Relaxed structures: F-43m InP(111)B on P63/mmc YSF(0001)

4 cells of InP(111)B on 4 of YSF(0001), with [01-1] along [2-1-10]; the film is strained by −3.2% and −3.2% in the plane and +2.2% along its normal. The learned potential PET-MAD placed the film on the substrate, for up to three pairs of terminations. DFT then relaxed up to 6 Å on each side of the interface, with the rest of the substrate held and the rest of the film rigid, and the same atoms of each slab alone.

The interface (24 F, 28 In, 28 P, 24 S and 24 Y atoms), relaxed in r2SCAN+rVV10:
128
Lattice="-4.0266 6.9743 0 -4.0266 -6.9743 0 0 0 61.44" pbc="T T F"
F -6.25 -1.019 6.513
F -4.237 2.468 6.513
F -2.257 -3.344 6.585
F -0.243 0.143 6.585
Y -6.278 1.291 6.888
Y -4.265 4.778 6.888
S -6.051 1.169 9.398
S -4.038 4.656 9.398
S -4 -2.343 9.457
S -1.987 1.145 9.457
Y -5.984 -3.523 10.831
Y -3.971 -0.036 10.831
Y -2.066 -3.457 10.914
Y -0.053 0.03 10.914
S -4.027 -4.65 12.316
S -6.04 -1.162 12.316
S -2.013 -1.162 12.316
S -4.027 2.325 12.316
Y -4.027 -4.65 15.051
F -2.013 -3.487 15.051
F -4.027 -2.325 15.051
Y -6.04 -1.162 15.051
Y -2.013 -1.162 15.051
F -4.027 0 15.051
F 0 0 15.051
F -6.04 1.162 15.051
F -2.013 1.162 15.051
Y -4.027 2.325 15.051
F -2.013 3.487 15.051
F -4.027 4.65 15.051
S -4.027 -4.65 17.785
S -6.04 -1.162 17.785
S -2.013 -1.162 17.785
S -4.027 2.325 17.785
Y -2.013 -3.487 19.228
Y -4.027 0 19.228
Y 0 0 19.228
Y -2.013 3.487 19.228
S -4.027 -2.325 20.67
S -6.04 1.162 20.67
S -2.013 1.162 20.67
S -4.027 4.65 20.67
F -4.027 -4.65 23.405
F -2.013 -3.487 23.405
Y -4.027 -2.325 23.405
F -6.04 -1.162 23.405
F -2.013 -1.162 23.405
F -4.027 0 23.405
F 0 0 23.405
Y -6.04 1.162 23.405
Y -2.013 1.162 23.405
F -4.027 2.325 23.405
F -2.013 3.487 23.405
Y -4.027 4.65 23.405
S -4.058 -2.31 26.145
S -2.037 1.133 26.149
S -6.047 1.183 26.124
S -4.032 4.646 26.15
Y -2.044 -3.477 27.558
Y -8.033 0.025 27.588
Y -4.077 0.024 27.591
Y -2.019 3.439 27.613
S -3.981 -4.656 29.026
S -6.042 -1.226 28.966
S -2.028 -1.055 29.077
S -4.143 2.319 29.107
Y -5.966 1.877 31.208
F -2.735 -3.094 31.342
F -7.351 0.236 31.331
F -4.132 4.681 31.391
F -4.754 -0.012 31.478
In -1.911 -1.13 31.554
Y -6.136 -1.695 31.713
P -4.848 -4.083 33.558
P -4.806 2.634 33.73
P -2.595 -0.76 33.908
P -6.778 -0.806 34.151
In -2.783 -3.185 34.754
In -4.721 0.407 34.828
In -0.669 0.648 34.772
In -2.816 3.763 34.886
P -2.725 -3.1 37.312
P -0.71 0.41 37.325
P -4.709 0.38 37.362
P -2.728 3.853 37.393
In -4.731 -1.939 38.281
In -6.745 1.548 38.281
In -2.718 1.548 38.281
In -4.731 5.036 38.281
P -4.731 -1.939 40.82
P -6.745 1.548 40.82
P -2.718 1.548 40.82
P -4.731 5.036 40.82
In -4.731 -4.263 41.752
In -6.745 -0.776 41.752
In -2.718 -0.776 41.752
In -4.731 2.711 41.752
P -4.731 -4.263 44.292
P -6.745 -0.776 44.292
P -2.718 -0.776 44.292
P -4.731 2.711 44.292
In -2.718 -3.101 45.224
In -4.731 0.386 45.224
In -0.705 0.386 45.224
In -2.718 3.873 45.224
P -2.718 -3.101 47.764
P -4.731 0.386 47.764
P -0.705 0.386 47.764
P -2.718 3.873 47.764
In -4.731 -1.939 48.696
In -6.745 1.548 48.696
In -2.718 1.548 48.696
In -4.731 5.036 48.696
P -4.714 -1.942 51.216
P -6.739 1.572 51.217
P -4.739 5.038 51.216
P -2.714 1.555 51.256
In -6.739 -0.768 52.083
In -4.709 -4.246 52.199
In -2.714 -0.792 52.2
In -4.744 2.731 52.198
P -6.731 -0.768 54.676
P -4.407 -4.075 54.778
P -2.711 -1.122 54.782
P -5.033 2.906 54.776
In -4.568 0.492 54.919
In -0.846 0.484 54.92
In -2.705 3.702 54.92

The strained slab of F-43m InP(111)B alone (28 In and 28 P atoms), relaxed in r2SCAN+rVV10:
56
Lattice="-4.0266 6.9743 0 -4.0266 -6.9743 0 0 0 35.84" pbc="T T F"
In -4.742 5.068 6.777
P -4.744 -4.263 7.822
P -6.851 -0.828 8.11
P -2.636 -0.828 8.107
P -4.744 2.85 8.091
In -4.743 0.411 8.71
In -2.887 -3.183 9.082
In -0.718 0.57 9.089
In -2.575 3.791 9.083
P -4.745 0.395 11.39
P -2.734 -3.096 11.595
P -0.719 0.395 11.602
P -2.73 3.878 11.595
In -4.745 -1.931 12.475
In -6.759 1.556 12.475
In -2.732 1.556 12.475
In -4.745 5.043 12.475
P -4.745 -1.931 15.015
P -6.759 1.556 15.015
P -2.732 1.556 15.015
P -4.745 5.043 15.015
In -4.745 -4.256 15.947
In -6.759 -0.769 15.947
In -2.732 -0.769 15.947
In -4.745 2.718 15.947
P -4.745 -4.256 18.486
P -6.759 -0.769 18.486
P -2.732 -0.769 18.486
P -4.745 2.718 18.486
In -2.732 -3.094 19.418
In -4.745 0.393 19.418
In -0.719 0.393 19.418
In -2.732 3.88 19.418
P -2.732 -3.094 21.958
P -4.745 0.393 21.958
P -0.719 0.393 21.958
P -2.732 3.88 21.958
In -4.745 -1.931 22.89
In -6.759 1.556 22.89
In -2.732 1.556 22.89
In -4.745 5.043 22.89
P -4.728 -1.935 25.41
P -6.753 1.579 25.411
P -4.753 5.045 25.41
P -2.728 1.562 25.45
In -6.753 -0.761 26.277
In -4.723 -4.239 26.394
In -2.728 -0.785 26.395
In -4.758 2.738 26.393
P -6.745 -0.761 28.871
P -4.421 -4.067 28.973
P -2.724 -1.114 28.977
P -5.047 2.913 28.97
In -4.582 0.499 29.113
In -0.86 0.491 29.114
In -2.72 3.709 29.114

The interface (24 F, 28 In, 28 P, 24 S and 24 Y atoms), relaxed in r2SCAN+rVV10:
128
Lattice="-4.0266 6.9743 0 -4.0266 -6.9743 0 0 0 64" pbc="T T F"
F -6.25 -1.019 6.682
F -4.237 2.468 6.682
F -2.257 -3.344 6.754
F -0.243 0.143 6.754
Y -6.278 1.291 7.057
Y -4.265 4.778 7.057
S -4 -2.343 9.626
S -1.987 1.145 9.626
S -6.051 1.169 9.566
S -4.038 4.656 9.566
Y -5.984 -3.523 10.999
Y -3.971 -0.036 10.999
Y -2.066 -3.457 11.083
Y -0.053 0.03 11.083
S -4.027 -4.65 12.485
S -6.04 -1.162 12.485
S -2.013 -1.162 12.485
S -4.027 2.325 12.485
Y -4.027 -4.65 15.22
F -2.013 -3.487 15.22
F -4.027 -2.325 15.22
Y -6.04 -1.162 15.22
Y -2.013 -1.162 15.22
F -4.027 0 15.22
F 0 0 15.22
F -6.04 1.162 15.22
F -2.013 1.162 15.22
Y -4.027 2.325 15.22
F -2.013 3.487 15.22
F -4.027 4.65 15.22
S -4.027 -4.65 17.954
S -6.04 -1.162 17.954
S -2.013 -1.162 17.954
S -4.027 2.325 17.954
Y -2.013 -3.487 19.397
Y -4.027 0 19.397
Y 0 0 19.397
Y -2.013 3.487 19.397
S -4.027 -2.325 20.839
S -6.04 1.162 20.839
S -2.013 1.162 20.839
S -4.027 4.65 20.839
F -4.027 -4.65 23.574
F -2.013 -3.487 23.574
Y -4.027 -2.325 23.574
F -6.04 -1.162 23.574
F -2.013 -1.162 23.574
F -4.027 0 23.574
F 0 0 23.574
Y -6.04 1.162 23.574
Y -2.013 1.162 23.574
F -4.027 2.325 23.574
F -2.013 3.487 23.574
Y -4.027 4.65 23.574
S -4.066 -2.313 26.33
S -5.963 1.112 26.297
S -2.055 1.173 26.326
S -3.958 4.589 26.295
Y -6.044 3.475 27.674
Y -4.024 6.957 27.657
Y -6.012 -3.516 27.835
Y -3.996 -0.032 27.842
S -3.97 -4.716 29.145
S -1.936 -1.209 29.154
S -6.088 -1.148 29.306
S -4.078 2.342 29.31
Y -6.283 1.316 31.155
Y -4.297 4.74 31.183
F -6.03 3.455 31.321
F -7.88 -0.126 31.465
F -4.791 1.244 32.676
F -3.604 3.443 32.742
P -5.671 -1.457 33.502
P -3.712 -4.793 33.56
P -1.769 -1.378 33.563
In -3.717 -2.532 34.626
In -5.918 0.747 34.573
In -1.368 0.776 34.629
In -3.678 4.684 34.61
P -5.616 0.941 37.105
P -1.641 0.923 37.143
P -3.664 4.342 37.131
P -3.659 -2.565 37.16
In -7.642 -0.268 38.042
In -5.65 -3.732 38.078
In -3.642 -0.258 38.077
In -5.694 3.24 38.081
P -5.66 -3.73 40.608
P -7.673 -0.243 40.608
P -3.647 -0.243 40.608
P -5.66 3.244 40.608
In -3.647 -4.892 41.54
In -5.66 -1.405 41.54
In -1.633 -1.405 41.54
In -3.647 2.082 41.54
P -3.647 -4.892 44.079
P -5.66 -1.405 44.079
P -1.633 -1.405 44.079
P -3.647 2.082 44.079
In -3.647 -2.567 45.011
In -5.66 0.92 45.011
In -1.633 0.92 45.011
In -3.647 4.407 45.011
P -3.647 -2.567 47.551
P -5.66 0.92 47.551
P -1.633 0.92 47.551
P -3.647 4.407 47.551
In -5.66 -3.73 48.483
In -7.673 -0.243 48.483
In -3.647 -0.243 48.483
In -5.66 3.245 48.483
P -5.66 -3.73 51.023
P -7.673 -0.243 51.023
P -3.647 -0.243 51.023
P -5.66 3.244 51.023
In -3.645 -4.89 51.879
In -1.633 -1.407 51.882
In -3.648 2.084 51.878
In -5.661 -1.402 52.181
P -3.578 -4.854 54.385
P -1.626 -1.459 54.389
P -3.702 2.115 54.383
In -1.626 0.933 54.743
P -5.658 -1.404 55.023
In -3.455 -2.668 55.676
In -5.654 1.133 55.682
In -3.831 4.299 55.677
P -5.657 3.244 57.303

The strained slab of F-43m InP(111)B alone (28 In and 28 P atoms), relaxed in r2SCAN+rVV10:
56
Lattice="-4.0266 6.9743 0 -4.0266 -6.9743 0 0 0 38.4" pbc="T T F"
P -3.613 -4.834 7.284
P -5.56 -1.49 7.288
P -1.668 -1.488 7.286
In -5.995 0.672 8.434
In -1.232 0.673 8.434
In -3.614 4.79 8.447
In -3.613 -2.598 8.462
P -5.589 0.904 10.945
P -1.625 0.903 10.947
P -3.609 -2.601 10.998
P -3.609 4.331 10.955
In -5.604 -3.76 11.9
In -7.633 -0.281 11.872
In -3.607 -0.295 11.899
In -5.639 3.215 11.9
P -5.613 -3.769 14.434
P -7.626 -0.282 14.434
P -3.6 -0.282 14.434
P -5.613 3.205 14.434
In -3.6 -4.931 15.366
In -5.613 -1.444 15.366
In -1.586 -1.444 15.366
In -3.6 2.043 15.366
P -3.6 -4.931 17.905
P -5.613 -1.444 17.905
P -1.587 -1.444 17.905
P -3.6 2.043 17.905
In -3.6 -2.606 18.837
In -5.613 0.881 18.837
In -1.586 0.881 18.837
In -3.6 4.368 18.837
P -3.6 -2.607 21.377
P -5.613 0.881 21.377
P -1.586 0.881 21.377
P -3.6 4.368 21.377
In -5.613 -3.769 22.309
In -7.626 -0.282 22.309
In -3.6 -0.282 22.309
In -5.613 3.205 22.309
P -5.613 -3.769 24.849
P -7.626 -0.282 24.849
P -3.6 -0.282 24.849
P -5.613 3.205 24.849
In -3.598 -4.93 25.706
In -1.586 -1.446 25.708
In -3.601 2.045 25.704
In -5.614 -1.441 26.007
P -3.531 -4.893 28.211
P -1.579 -1.498 28.215
P -3.655 2.076 28.209
In -1.579 0.894 28.57
P -5.611 -1.444 28.849
In -3.408 -2.707 29.502
In -5.607 1.094 29.508
In -3.784 4.26 29.503
P -5.61 3.205 31.129
